Relaxed surfaces of SbTe3In4 (Pm-3m)

Miller indices refer to the conventional cell with roughly a = 6.1 Å. A slab's termination, or an adsorbate's site, needn't be the most stable one. Unless it was free, the lattice is the bulk crystal's, which may come from another functional.

A (100) slab (12 In, 3 Sb and 9 Te atoms), relaxed in r2SCAN+rVV10 with the first 8 atoms held:
24
Lattice="6.1453 0 0 0 6.1453 0 0 0 29.7033" pbc="T T F"
In 0 0 13.315
Te 3.073 0 13.315
Te 0 3.073 13.315
In 3.073 3.073 13.315
Sb 0 0 16.388
In 3.073 0 16.388
In 0 3.073 16.388
Te 3.073 3.073 16.388
Te 3.073 0 6.913
Te 0 3.073 6.913
In 3.073 3.073 7.204
In 0 0 7.355
In 3.073 0 10.081
In 0 3.073 10.081
Te 3.073 3.073 10.219
Sb 0 0 10.305
In 0 0 19.47
Te 3.073 0 19.451
Te 0 3.073 19.451
In 3.073 3.073 19.568
Sb 0 0 22.448
In 3.073 0 22.439
In 0 3.073 22.439
Te 3.073 3.073 22.654

A (310) slab (24 In, 6 Sb and 18 Te atoms), relaxed in r2SCAN+rVV10 with the first 20 atoms held:
48
Lattice="6.1453 0 0 0 19.4332 0 0 0 27.9432" pbc="T T F"
In 0 2.915 12.028
Te 3.073 2.915 12.028
In 0 12.632 12.028
Te 3.073 12.632 12.028
Te 0 0 13
In 3.073 0 13
Sb 0 9.717 13
In 3.073 9.717 13
In 0 6.802 13.972
Te 3.073 6.802 13.972
In 0 16.518 13.972
Te 3.073 16.518 13.972
Sb 0 3.887 14.943
In 3.073 3.887 14.943
Te 0 13.603 14.943
In 3.073 13.603 14.943
In 0 0.972 15.915
Te 3.073 0.972 15.915
In 0 10.688 15.915
Te 3.073 10.688 15.915
Te 0 17.185 6.994
In 3.073 17.172 7.365
Te 3.073 14.229 7.979
In 0 14.516 8.338
Te 0 11.437 8.935
In 3.073 11.523 9.29
Te 3.073 8.585 9.893
In 0 18.142 9.891
Te 3.073 18.559 10.008
In 0 8.743 10.259
Te 0 5.78 10.794
In 3.073 15.558 10.868
Sb 0 15.45 11.144
In 3.073 5.848 11.197
Sb 0 17.423 16.788
In 3.073 17.473 16.771
Te 0 7.832 16.865
In 3.073 7.788 17.128
In 0 4.998 17.785
In 0 14.553 17.781
Te 3.073 4.828 17.878
Te 3.073 14.657 18
Sb 0 11.656 18.721
In 3.073 11.742 18.703
In 0 8.719 19.725
Te 3.073 8.984 19.99
Sb 0 5.879 20.596
In 3.073 6.053 20.585

A (210) slab (16 In, 4 Sb and 12 Te atoms), relaxed in r2SCAN+rVV10 with the first 16 atoms held:
32
Lattice="6.1453 0 0 0 13.7413 0 0 0 26.7072" pbc="T T F"
In 0 0 11.292
Te 3.073 0 11.292
Te 0 6.871 11.292
In 3.073 6.871 11.292
In 0 4.122 12.667
Te 3.073 4.122 12.667
Sb 0 10.993 12.667
In 3.073 10.993 12.667
Te 0 1.374 14.041
In 3.073 1.374 14.041
In 0 8.245 14.041
Te 3.073 8.245 14.041
Sb 0 5.497 15.415
In 3.073 5.497 15.415
In 0 12.367 15.415
Te 3.073 12.367 15.415
Te 3.073 1.059 7.097
In 0 1.092 7.607
Te 0 11.971 8.31
In 3.073 12.291 8.672
In 3.073 2.574 9.725
Te 3.073 9.411 9.711
Sb 0 2.747 10.011
In 0 9.619 10.137
In 0 2.814 16.634
Te 3.073 2.851 16.848
Te 0 9.497 16.91
In 3.073 9.818 17.063
Sb 0 0.193 17.978
In 3.073 13.713 18.123
In 0 11.293 19.272
Te 3.073 11.18 19.75

A (110) slab (12 In, 3 Sb and 9 Te atoms), relaxed in r2SCAN+rVV10:
24
Lattice="6.1453 0 0 0 8.6908 0 0 0 27.3762" pbc="T T F"
Te 3.073 6.517 7.051
In 0 6.44 7.574
Te 0 0.206 9.226
In 3.073 4.488 9.264
In 3.073 8.513 9.265
Sb 0 4.258 9.524
In 0 6.574 11.376
Te 3.073 2.156 11.513
Te 3.073 6.508 11.54
In 0 2.145 11.639
In 3.073 0.06 13.688
In 3.073 4.253 13.688
Te 0 4.431 13.688
Sb 0 8.625 13.688
In 0 2.145 15.737
Te 3.073 6.508 15.836
Te 3.073 2.156 15.863
In 0 6.574 16
Sb 0 4.258 17.852
Te 0 0.206 18.15
In 3.073 4.488 18.113
In 3.073 8.513 18.111
In 0 6.44 19.802
Te 3.073 6.517 20.325
